Relaxed surfaces of AsB3O6 (Pa-3)

Miller indices refer to the conventional cell with roughly a = 11.0 Å. A slab's termination, or an adsorbate's site, needn't be the most stable one. Unless it was free, the lattice is the bulk crystal's, which may come from another functional.

A (110) slab (16 As, 48 B and 96 O atoms), relaxed in r2SCAN with the first 76 atoms held:
160
Lattice="11.0325 0 0 0 15.6023 0 0 0 29.4823" pbc="T T F"
O 5.684 1.882 11.288
B 7.503 4.444 11.288
B 3.529 12.15 11.384
O 3.772 10.797 11.508
O 3.772 3.234 11.745
O 8.605 3.778 11.698
B 5.584 5.801 11.75
O 4.405 13.054 11.955
O 10.513 9.495 12.068
B 4.815 2.448 12.198
O 6.627 5.015 12.192
As 3.733 7.801 12.22
O 0.693 13.786 12.19
B 4.815 10.345 12.293
O 4.996 9.028 12.535
O 0.168 0.448 12.722
O 4.824 6.452 12.657
B 5.448 12.611 12.741
B 10.965 14.693 12.84
O 10.34 5.25 12.925
O 5.684 11.254 12.859
O 10.513 2.674 13.047
B 10.331 1.357 13.288
As 9.25 3.901 13.362
O 1.111 6.687 13.389
B 10.331 9.254 13.384
O 6.209 13.518 13.392
O 4.996 2.206 13.514
O 9.921 14.25 13.627
B 0.068 5.9 13.832
O 9.288 8.468 13.837
O 3.088 7.923 13.884
O 9.288 0.904 14.074
B 9.046 15.155 14.197
B 1.987 7.257 14.293
O 0.168 9.82 14.294
O 3.088 0.857 14.619
As 3.733 2.521 14.741
As 7.299 13.081 14.741
O 7.944 14.745 14.863
O 10.865 5.782 15.189
B 9.046 8.345 15.189
B 1.987 0.448 15.285
O 1.744 14.698 15.408
O 1.744 7.134 15.646
O 7.944 7.679 15.598
B 10.965 9.702 15.65
O 1.111 1.352 15.856
O 6.036 13.396 15.968
O 4.824 2.084 16.09
B 0.701 6.348 16.098
O 9.921 8.916 16.093
As 1.783 11.702 16.121
B 0.701 14.245 16.194
O 0.52 12.929 16.435
B 0.068 0.909 16.642
O 5.348 4.348 16.623
O 0.693 10.353 16.557
B 5.584 2.991 16.741
O 6.209 9.15 16.825
O 10.865 15.155 16.76
O 6.036 6.574 16.948
B 6.217 5.258 17.189
O 10.34 1.816 17.293
As 7.299 7.801 17.262
O 4.405 10.587 17.29
B 6.217 13.155 17.285
O 0.52 6.107 17.415
O 6.627 2.549 17.527
B 5.448 9.801 17.733
O 7.26 12.369 17.737
O 2.428 11.824 17.785
O 7.26 4.805 17.975
B 7.503 3.453 18.098
B 3.529 11.158 18.194
O 5.348 13.721 18.194
As 6.229 6.869 7.159
O 9.828 1.839 7.924
O 7.314 7.735 7.98
O 7.916 0.414 8.084
O 0.571 3.368 8.094
As 2.189 4.115 8.147
O 5.924 5.422 8.156
O 1.503 5.738 8.184
B 9.251 0.637 8.253
B 0.092 2.12 8.31
O 3.059 7.595 8.314
B 1.809 7.017 8.489
O 5.291 11.688 8.514
O 6.123 13.93 8.501
B 3.246 8.937 8.627
O 4.517 9.411 8.6
O 10.022 15.246 8.812
O 0.855 1.126 8.911
B 6.223 12.635 8.909
O 0.781 7.796 8.964
O 2.176 9.723 8.962
B 5.396 10.387 8.96
B 0.307 15.478 9.124
O 5.652 0.744 9.161
B 0.938 9.148 9.178
As 7.002 15.22 9.403
O 4.19 2.5 9.531
B 6.198 5.304 9.49
O 10.919 9.885 9.609
O 1 14.43 9.628
O 7.262 12.26 9.733
O 6.464 10.026 9.757
O 2.458 4.058 9.938
O 7.24 4.537 9.937
B 5.214 1.703 9.994
B 7.467 10.932 10.045
B 3.461 3.276 10.401
O 5.361 5.93 10.393
As 9.614 9.115 10.575
O 8.642 10.608 10.625
O 2.445 12.619 10.734
As 2.009 14.32 11.067
As 9.024 1.283 18.416
O 8.588 2.983 18.748
O 2.39 4.995 18.857
As 1.418 6.487 18.907
O 5.671 9.672 19.089
B 7.571 12.326 19.081
B 3.566 4.671 19.437
O 3.792 11.065 19.545
O 8.574 11.544 19.545
B 5.819 13.899 19.488
O 3.771 3.342 19.749
O 4.568 5.577 19.726
O 10.032 1.173 19.854
O 0.114 5.717 19.873
B 4.835 10.298 19.993
O 6.842 13.102 19.951
As 4.031 0.383 20.079
B 10.095 6.454 20.304
O 5.381 14.858 20.321
B 10.726 0.124 20.358
B 5.637 5.215 20.522
O 8.857 5.879 20.52
O 10.252 7.807 20.519
B 4.81 2.967 20.574
O 10.178 14.477 20.572
O 1.01 0.356 20.671
O 6.515 6.191 20.882
B 7.787 6.665 20.856
O 4.91 1.672 20.981
O 5.741 3.914 20.968
B 9.224 8.585 20.993
O 7.974 8.007 21.168
B 10.941 13.482 21.172
B 1.782 14.965 21.23
O 9.53 9.865 21.298
O 5.109 10.18 21.327
As 8.843 11.487 21.335
O 10.462 12.234 21.388
O 3.116 15.188 21.398
O 3.719 7.867 21.502
O 1.205 13.763 21.558
As 4.804 8.733 22.324

A (110) slab (24 As, 72 B and 144 O atoms), relaxed in r2SCAN with the first 76 atoms held:
240
Lattice="11.0325 0 0 0 15.6023 0 0 0 37.2835" pbc="T T F"
O 10.865 5.782 15.189
B 9.046 8.345 15.189
B 1.987 0.448 15.285
O 1.744 14.698 15.408
O 1.744 7.134 15.646
O 7.944 7.679 15.598
B 10.965 9.702 15.65
O 1.111 1.352 15.856
O 6.036 13.396 15.968
O 4.824 2.084 16.09
B 0.701 6.348 16.098
O 9.921 8.916 16.093
As 1.783 11.702 16.121
B 0.701 14.245 16.194
O 0.52 12.929 16.435
B 0.068 0.909 16.642
O 5.348 4.348 16.623
O 0.693 10.353 16.557
B 5.584 2.991 16.741
O 6.209 9.15 16.825
O 10.865 15.155 16.76
O 6.036 6.574 16.948
B 6.217 5.258 17.189
O 10.34 1.816 17.293
As 7.299 7.801 17.262
O 4.405 10.587 17.29
B 6.217 13.155 17.285
O 0.52 6.107 17.415
O 6.627 2.549 17.527
B 5.448 9.801 17.733
O 7.26 12.369 17.737
O 2.428 11.824 17.785
O 7.26 4.805 17.975
B 7.503 3.453 18.098
B 3.529 11.158 18.194
O 5.348 13.721 18.194
O 2.428 4.758 18.52
As 9.25 1.379 18.642
As 1.783 6.422 18.642
O 8.605 3.043 18.764
O 5.684 9.683 19.089
B 7.503 12.245 19.09
B 3.529 4.348 19.185
O 3.772 2.996 19.309
O 3.772 11.035 19.546
O 8.605 11.58 19.499
B 5.584 13.602 19.551
O 4.405 5.252 19.756
O 10.513 1.694 19.869
As 3.733 0 20.021
O 0.693 5.985 19.991
B 4.815 10.249 19.999
O 6.627 12.816 19.994
B 4.815 2.544 20.095
O 4.996 1.227 20.336
B 5.448 4.81 20.542
O 0.168 8.249 20.523
O 4.824 14.253 20.458
B 10.965 6.892 20.642
O 5.684 3.453 20.661
O 10.34 13.051 20.726
O 10.513 10.475 20.848
B 10.331 9.158 21.089
B 10.331 1.453 21.185
O 6.209 5.717 21.193
As 9.25 11.702 21.163
O 1.111 14.488 21.19
O 4.996 10.008 21.315
O 9.921 6.449 21.428
O 9.288 0.667 21.638
B 0.068 13.702 21.633
O 3.088 0.122 21.685
O 9.288 8.706 21.875
B 9.046 7.353 21.999
O 0.168 2.019 22.095
B 1.987 15.059 22.095
As 5.341 5.593 7.077
O 6.539 6.6 7.459
O 1.688 5.237 7.797
O 0.13 3.134 8.123
As 1.887 3.505 8.066
O 9.36 1.594 8.153
O 3.208 7.046 8.163
B 1.947 6.466 8.294
O 7.514 0.105 8.373
B 10.673 1.904 8.424
B 8.842 0.372 8.518
O 5.193 4.505 8.505
O 5.356 11.099 8.479
B 3.429 8.354 8.591
O 4.702 8.795 8.636
O 5.969 13.4 8.554
O 0.94 7.21 8.857
B 5.568 9.804 8.899
B 6.218 12.104 8.877
O 0.466 0.941 8.997
O 2.365 9.117 8.984
O 9.674 15.016 9.059
B 1.12 8.546 9.154
O 5.127 0.059 9.3
B 11.002 15.289 9.288
O 3.595 1.781 9.634
O 0.098 9.308 9.607
O 6.722 9.49 9.593
O 7.323 11.789 9.638
As 6.615 14.728 9.581
B 5.763 4.764 9.719
O 2.157 3.646 9.849
O 0.734 14.291 9.797
B 7.645 10.472 9.892
B 4.664 1.048 10.091
O 6.859 4.052 10.146
B 3.057 2.793 10.396
O 8.861 10.232 10.427
O 5.17 5.679 10.563
As 9.796 8.734 10.64
O 2.554 12.723 10.728
As 1.995 14.385 11.032
O 5.193 1.323 11.338
B 7.377 4.276 11.401
B 3.659 12.261 11.356
O 3.846 10.906 11.523
O 3.471 2.942 11.706
O 8.546 3.69 11.761
B 5.6 5.797 11.869
O 4.597 13.144 11.871
O 10.652 9.353 12.08
B 4.522 2.175 12.182
O 6.704 5.091 12.289
As 3.803 7.858 12.276
B 4.837 10.445 12.366
O 0.902 13.84 12.368
O 4.987 9.134 12.644
B 5.567 12.689 12.74
O 0.204 0.472 12.755
O 4.955 6.587 12.757
O 10.33 5.25 12.924
B 0.052 14.709 12.949
O 5.71 11.335 12.952
O 10.516 2.683 13.077
B 10.359 1.367 13.334
As 9.244 3.905 13.396
O 1.114 6.68 13.388
B 10.372 9.191 13.385
O 6.348 13.58 13.389
O 4.913 2.266 13.481
O 10.04 14.253 13.729
B 0.064 5.899 13.83
O 9.307 8.436 13.837
O 3.077 7.947 13.902
O 9.344 0.896 14.142
B 1.982 7.262 14.294
O 0.171 9.812 14.298
B 9.136 15.141 14.285
O 3.08 0.867 14.614
As 3.705 2.542 14.769
As 7.351 13.079 14.787
O 8.043 14.72 14.958
O 2.99 8.683 22.325
As 7.327 5.259 22.515
As 3.681 10.324 22.496
O 7.952 6.934 22.669
B 9.05 0.539 22.99
B 1.897 8.263 22.999
O 10.862 13.592 22.985
O 1.688 6.905 23.141
O 1.725 14.967 23.447
O 7.955 15.457 23.382
B 10.969 1.902 23.453
O 0.992 9.151 23.554
O 6.12 5.535 23.803
O 9.919 1.121 23.896
As 1.789 3.896 23.887
B 0.673 6.434 23.949
O 4.684 9.823 23.894
B 0.661 14.213 23.899
O 0.517 5.118 24.206
B 10.98 8.694 24.334
O 5.323 12.068 24.331
O 0.703 2.551 24.36
O 6.078 1.215 24.527
O 10.829 7.329 24.529
B 5.466 10.714 24.544
O 6.045 14.269 24.639
O 10.13 9.564 24.916
B 6.195 12.959 24.917
O 4.329 2.71 24.994
As 7.23 15.546 25.008
B 6.51 5.626 25.101
O 0.381 14.051 25.204
B 5.432 2.004 25.415
O 6.436 10.259 25.413
O 2.487 4.111 25.522
O 7.561 4.859 25.577
O 7.186 12.497 25.76
B 3.656 3.525 25.883
O 5.839 6.478 25.946
B 7.374 11.142 25.928
As 9.037 9.019 26.252
O 8.478 10.681 26.555
As 1.237 14.669 26.644
O 5.863 2.122 26.72
B 7.976 5.008 26.887
O 2.171 13.171 26.856
O 4.174 3.749 27.137
B 6.368 6.754 27.193
O 8.875 4.155 27.435
B 3.388 12.932 27.392
O 10.299 9.112 27.487
B 5.269 3.037 27.565
O 7.437 6.02 27.649
O 3.709 11.615 27.645
As 4.417 8.675 27.703
O 4.311 13.914 27.69
O 10.934 14.095 27.676
O 5.905 7.742 27.983
B 0.03 8.114 27.996
B 9.913 14.858 28.13
O 1.358 8.388 28.224
O 10.566 6.86 28.287
O 8.668 14.286 28.299
O 10.092 0.591 28.427
B 4.815 11.299 28.406
B 5.464 13.6 28.385
O 6.331 14.609 28.647
O 5.063 10.003 28.73
B 7.604 15.05 28.692
O 5.839 3.297 28.779
B 2.191 7.429 28.765
O 5.676 12.305 28.805
B 0.359 5.897 28.86
O 3.518 7.696 28.911
B 9.086 1.335 28.99
O 7.825 0.755 29.12
O 1.673 6.208 29.13
As 9.145 4.296 29.217
O 10.903 4.667 29.161
O 9.344 2.564 29.486
O 4.494 1.201 29.824
As 5.691 2.208 30.206
